Relaxed surfaces of Ho2Cu2Sn (Cmmm)

Miller indices refer to the conventional cell with roughly a = 4.3 Å, b = 13.8 Å, c = 3.5 Å. A slab's termination, or an adsorbate's site, needn't be the most stable one. Unless it was free, the lattice is the bulk crystal's, which may come from another functional.

A (111) slab (8 Cu, 8 Ho and 4 Sn atoms), relaxed in RPBE:
20
Lattice="5.6687 0 0 -1.6667 7.0608 0 0 0 24.6512" pbc="T T F"
Cu 4.559 3.867 7.788
Sn -1.141 6.602 8.04
Ho 1.747 4.801 8.098
Ho 3.395 1.26 8.674
Cu 0.542 2.2 8.677
Cu 2.091 3.183 10.458
Ho -0.739 4.103 10.565
Sn 2.057 5.936 11.098
Ho 0.919 0.659 11.254
Cu 3.757 1.63 11.58
Cu -0.094 2.675 13.071
Ho 2.744 3.646 13.397
Sn -0.061 5.43 13.554
Ho 4.402 0.202 14.086
Cu 1.572 1.121 14.193
Cu 3.121 2.105 15.974
Ho 0.268 3.044 15.977
Sn 3.138 4.764 16.611
Ho 0.249 6.565 16.553
Cu 4.773 0.437 16.863

A (111) slab with H added as an adsorbate (16 Cu, 1 H, 16 Ho and 8 Sn atoms), relaxed in RPBE with the first 20 atoms held:
41
Lattice="4.002 7.0608 0 -7.3354 7.0608 0 0 0 24.6512" pbc="T T F"
Cu -1.11 3.867 6.538
Cu -2.776 10.928 6.538
Ho -3.921 4.801 6.848
Ho 1.747 4.801 6.848
Sn -6.81 6.602 6.79
Sn -1.141 6.602 6.79
Cu 0.542 2.2 7.427
Ho -3.94 8.321 7.424
Ho 1.729 8.321 7.424
Cu -1.124 9.261 7.427
Cu -5.244 10.244 9.208
Cu 0.425 10.244 9.208
Ho -0.739 4.103 9.315
Ho -2.405 11.163 9.315
Sn -3.612 5.936 9.848
Sn 2.057 5.936 9.848
Ho -6.416 7.719 10.004
Ho -0.748 7.719 10.004
Cu -3.578 8.691 10.33
Cu 2.091 8.691 10.33
Cu -0.108 2.667 11.834
Cu -1.774 9.724 11.858
Ho -2.944 3.627 12.15
Ho -4.597 10.695 12.145
Sn -0.073 5.423 12.334
Sn -1.747 12.469 12.328
Ho -2.945 7.226 12.816
Ho 2.731 7.245 12.815
Cu -5.774 8.167 12.948
Cu -0.089 8.166 12.93
Ho 0.322 3.068 14.72
Cu -4.181 9.135 14.691
Cu 1.544 9.171 14.674
Ho -1.34 9.987 14.838
Sn -2.477 4.78 15.333
Ho -5.317 6.542 15.304
Sn -4.127 11.808 15.339
Ho 0.263 6.638 15.358
Cu 3.178 7.483 15.574
Cu -2.519 7.51 15.696
H -1.083 8.19 16.318

A (111) slab with H added as an adsorbate (16 Cu, 1 H, 16 Ho and 8 Sn atoms), relaxed in RPBE with the first 20 atoms held:
41
Lattice="4.002 7.0608 0 -7.3354 7.0608 0 0 0 24.6512" pbc="T T F"
Cu -1.11 3.867 6.538
Cu -2.776 10.928 6.538
Ho -3.921 4.801 6.848
Ho 1.747 4.801 6.848
Sn -6.81 6.602 6.79
Sn -1.141 6.602 6.79
Cu 0.542 2.2 7.427
Ho -3.94 8.321 7.424
Ho 1.729 8.321 7.424
Cu -1.124 9.261 7.427
Cu -5.244 10.244 9.208
Cu 0.425 10.244 9.208
Ho -0.739 4.103 9.315
Ho -2.405 11.163 9.315
Sn -3.612 5.936 9.848
Sn 2.057 5.936 9.848
Ho -6.416 7.719 10.004
Ho -0.748 7.719 10.004
Cu -3.578 8.691 10.33
Cu 2.091 8.691 10.33
Cu -0.125 2.667 11.848
Cu -1.794 9.719 11.848
Ho -2.971 3.639 12.129
Ho -4.638 10.683 12.133
Sn -0.094 5.415 12.326
Sn -1.809 12.473 12.38
Ho -2.971 7.24 12.812
Ho 2.706 7.23 12.822
Cu -5.806 8.174 12.982
Cu -0.114 8.152 12.958
Cu -4.182 9.191 14.676
Cu 1.474 9.157 14.713
Ho -1.349 10.092 14.736
Ho 0.259 3.09 14.826
Sn -4.003 11.867 15.166
Sn -2.61 4.783 15.286
Ho 0.266 6.488 15.371
Ho -5.34 6.619 15.361
Cu -2.513 7.515 15.581
Cu 3.147 7.5 15.565
H 0.515 4.608 16.28

A (111) slab with S added as an adsorbate (16 Cu, 16 Ho, 1 S and 8 Sn atoms), relaxed in RPBE with the first 20 atoms held:
41
Lattice="4.002 7.0608 0 -7.3354 7.0608 0 0 0 24.6512" pbc="T T F"
Cu -1.11 3.867 6.538
Cu -2.776 10.928 6.538
Ho -3.921 4.801 6.848
Ho 1.747 4.801 6.848
Sn -6.81 6.602 6.79
Sn -1.141 6.602 6.79
Cu 0.542 2.2 7.427
Ho -3.94 8.321 7.424
Ho 1.729 8.321 7.424
Cu -1.124 9.261 7.427
Cu -5.244 10.244 9.208
Cu 0.425 10.244 9.208
Ho -0.739 4.103 9.315
Ho -2.405 11.163 9.315
Sn -3.612 5.936 9.848
Sn 2.057 5.936 9.848
Ho -6.416 7.719 10.004
Ho -0.748 7.719 10.004
Cu -3.578 8.691 10.33
Cu 2.091 8.691 10.33
Cu -0.112 2.674 11.82
Cu -1.79 9.717 11.891
Ho -2.977 3.614 12.139
Ho -4.606 10.714 12.128
Sn -1.751 12.475 12.317
Sn -0.12 5.424 12.391
Ho -2.931 7.221 12.839
Ho 2.704 7.246 12.808
Cu -5.775 8.175 12.913
Cu -0.101 8.165 12.971
Cu -4.167 9.143 14.642
Ho 0.352 3.06 14.708
Cu 1.557 9.184 14.667
Ho -1.34 10.022 14.982
Sn -2.402 4.82 15.207
Ho -5.356 6.578 15.268
Sn -4.126 11.817 15.33
Ho 0.334 6.616 15.51
Cu 3.209 7.507 15.556
Cu -2.604 7.48 15.753
S -0.837 8.395 16.98

A (041) slab (8 Cu, 8 Ho and 4 Sn atoms), relaxed in RPBE:
20
Lattice="4.347 0 0 2.1735 10.0429 0 0 0 23.8216" pbc="T T F"
Cu 4.347 5.323 7.809
Ho 2.173 3.236 8.235
Ho 4.347 8.338 8.188
Sn 4.348 0.635 8.259
Cu 2.173 6.224 8.594
Cu 4.347 2.749 10.058
Ho 4.346 5.639 10.573
Sn 2.174 8.245 10.67
Ho 2.174 0.776 10.825
Cu 2.173 3.69 11.037
Cu 4.347 0.076 12.784
Ho 4.347 2.991 12.997
Sn 2.173 5.564 13.151
Ho 4.347 8.17 13.249
Cu 2.174 1.017 13.763
Cu 2.174 7.585 15.228
Ho 4.347 0.53 15.586
Sn 2.173 3.131 15.563
Ho 4.347 5.471 15.633
Cu 4.347 8.486 16.013

A (041) slab with H added as an adsorbate (16 Cu, 1 H, 16 Ho and 8 Sn atoms), relaxed in RPBE with the first 20 atoms held:
41
Lattice="8.6939 0 0 2.1735 10.0429 0 0 0 23.8216" pbc="T T F"
Cu 4.347 5.323 6.559
Cu 8.694 5.323 6.559
Ho 4.347 8.338 6.938
Ho 8.694 8.338 6.938
Sn 4.348 0.635 7.009
Sn 8.695 0.635 7.009
Ho 2.173 3.236 6.985
Ho 6.52 3.236 6.985
Cu 2.173 6.224 7.344
Cu 6.52 6.224 7.344
Cu 4.347 2.749 8.808
Cu 8.694 2.749 8.808
Ho 4.346 5.639 9.323
Ho 8.693 5.639 9.323
Sn 2.174 8.245 9.42
Sn 6.521 8.245 9.42
Ho 2.174 0.776 9.575
Ho 6.521 0.776 9.575
Cu 2.173 3.69 9.787
Cu 6.52 3.69 9.787
Cu 4.349 0.07 11.575
Cu 8.691 0.06 11.584
Ho 4.304 2.98 11.76
Ho 8.733 2.986 11.765
Sn 6.513 5.532 11.926
Sn 2.181 5.575 11.891
Ho 4.361 8.158 11.95
Ho 8.68 8.135 11.953
Cu 6.52 1.085 12.43
Cu 2.172 0.948 12.619
Cu 2.167 7.63 13.922
Cu 6.526 7.597 13.936
Sn 6.513 3.246 14.249
Sn 2.175 3.106 14.35
Ho 4.491 0.557 14.424
Ho 8.547 0.568 14.429
Ho 4.296 5.531 14.392
Ho 8.739 5.536 14.382
Cu 4.349 8.615 14.663
Cu 8.692 8.511 14.809
H 8.694 10.026 15.539

A (041) slab with H added as an adsorbate (16 Cu, 1 H, 16 Ho and 8 Sn atoms), relaxed in RPBE with the first 20 atoms held:
41
Lattice="8.6939 0 0 2.1735 10.0429 0 0 0 23.8216" pbc="T T F"
Cu 4.347 5.323 6.559
Cu 8.694 5.323 6.559
Ho 4.347 8.338 6.938
Ho 8.694 8.338 6.938
Sn 4.348 0.635 7.009
Sn 8.695 0.635 7.009
Ho 2.173 3.236 6.985
Ho 6.52 3.236 6.985
Cu 2.173 6.224 7.344
Cu 6.52 6.224 7.344
Cu 4.347 2.749 8.808
Cu 8.694 2.749 8.808
Ho 4.346 5.639 9.323
Ho 8.693 5.639 9.323
Sn 2.174 8.245 9.42
Sn 6.521 8.245 9.42
Ho 2.174 0.776 9.575
Ho 6.521 0.776 9.575
Cu 2.173 3.69 9.787
Cu 6.52 3.69 9.787
Cu 4.352 0.064 11.537
Cu 8.691 0.113 11.484
Ho 4.326 3.022 11.753
Ho 8.714 3.011 11.769
Sn 2.17 5.605 11.855
Sn 6.524 5.548 11.971
Ho 4.318 8.156 11.985
Ho 8.724 8.176 12.007
Cu 2.178 0.989 12.493
Cu 6.518 1.047 12.494
Cu 6.519 7.55 13.951
Cu 2.172 7.559 14.169
Ho 8.677 0.491 14.299
Ho 4.368 0.599 14.327
Sn 2.162 3.005 14.326
Sn 6.524 3.202 14.287
Ho 4.189 5.464 14.45
Ho 8.85 5.471 14.45
Cu 8.636 8.545 14.737
Cu 4.403 8.556 14.711
H 2.176 6.122 15.187

A (041) slab with S added as an adsorbate (16 Cu, 16 Ho, 1 S and 8 Sn atoms), relaxed in RPBE with the first 20 atoms held:
41
Lattice="8.6939 0 0 2.1735 10.0429 0 0 0 23.8216" pbc="T T F"
Cu 4.347 5.323 6.559
Cu 8.694 5.323 6.559
Ho 4.347 8.338 6.938
Ho 8.694 8.338 6.938
Sn 4.348 0.635 7.009
Sn 8.695 0.635 7.009
Ho 2.173 3.236 6.985
Ho 6.52 3.236 6.985
Cu 2.173 6.224 7.344
Cu 6.52 6.224 7.344
Cu 4.347 2.749 8.808
Cu 8.694 2.749 8.808
Ho 4.346 5.639 9.323
Ho 8.693 5.639 9.323
Sn 2.174 8.245 9.42
Sn 6.521 8.245 9.42
Ho 2.174 0.776 9.575
Ho 6.521 0.776 9.575
Cu 2.173 3.69 9.787
Cu 6.52 3.69 9.787
Cu 4.338 0.057 11.61
Cu 8.702 0.07 11.593
Ho 4.383 2.986 11.769
Ho 8.652 2.98 11.766
Sn 2.164 5.523 11.916
Sn 6.529 5.577 11.877
Ho 8.71 8.159 11.942
Ho 4.334 8.157 11.982
Cu 2.175 1.096 12.44
Cu 6.519 0.972 12.588
Cu 2.18 7.594 13.911
Cu 6.512 7.636 13.889
Sn 2.16 3.309 14.182
Sn 6.529 3.127 14.338
Ho 4.4 5.523 14.379
Ho 8.636 5.535 14.386
Ho 4.24 0.597 14.518
Ho 8.802 0.582 14.511
Cu 8.698 8.58 14.654
Cu 4.346 8.401 14.869
S 2.171 0.256 16.151

A (041) slab with S added as an adsorbate (16 Cu, 16 Ho, 1 S and 8 Sn atoms), relaxed in RPBE with the first 20 atoms held:
41
Lattice="8.6939 0 0 2.1735 10.0429 0 0 0 23.8216" pbc="T T F"
Cu 4.347 5.323 6.559
Cu 8.694 5.323 6.559
Ho 4.347 8.338 6.938
Ho 8.694 8.338 6.938
Sn 4.348 0.635 7.009
Sn 8.695 0.635 7.009
Ho 2.173 3.236 6.985
Ho 6.52 3.236 6.985
Cu 2.173 6.224 7.344
Cu 6.52 6.224 7.344
Cu 4.347 2.749 8.808
Cu 8.694 2.749 8.808
Ho 4.346 5.639 9.323
Ho 8.693 5.639 9.323
Sn 2.174 8.245 9.42
Sn 6.521 8.245 9.42
Ho 2.174 0.776 9.575
Ho 6.521 0.776 9.575
Cu 2.173 3.69 9.787
Cu 6.52 3.69 9.787
Cu 4.342 0.091 11.503
Cu 8.702 0.067 11.519
Ho 4.359 3.038 11.77
Ho 8.682 3.039 11.764
Sn 6.517 5.608 11.902
Sn 2.179 5.552 11.999
Ho 8.686 8.137 11.959
Ho 4.358 8.159 11.984
Cu 6.527 0.986 12.456
Cu 2.173 1.068 12.468
Cu 2.174 7.554 13.944
Cu 6.523 7.669 14.069
Ho 4.327 0.572 14.305
Ho 8.719 0.594 14.302
Sn 6.52 2.99 14.256
Sn 2.177 3.198 14.296
Ho 4.53 5.475 14.609
Ho 8.519 5.477 14.607
Cu 4.28 8.608 14.702
Cu 8.763 8.632 14.663
S 6.525 6.311 16.082
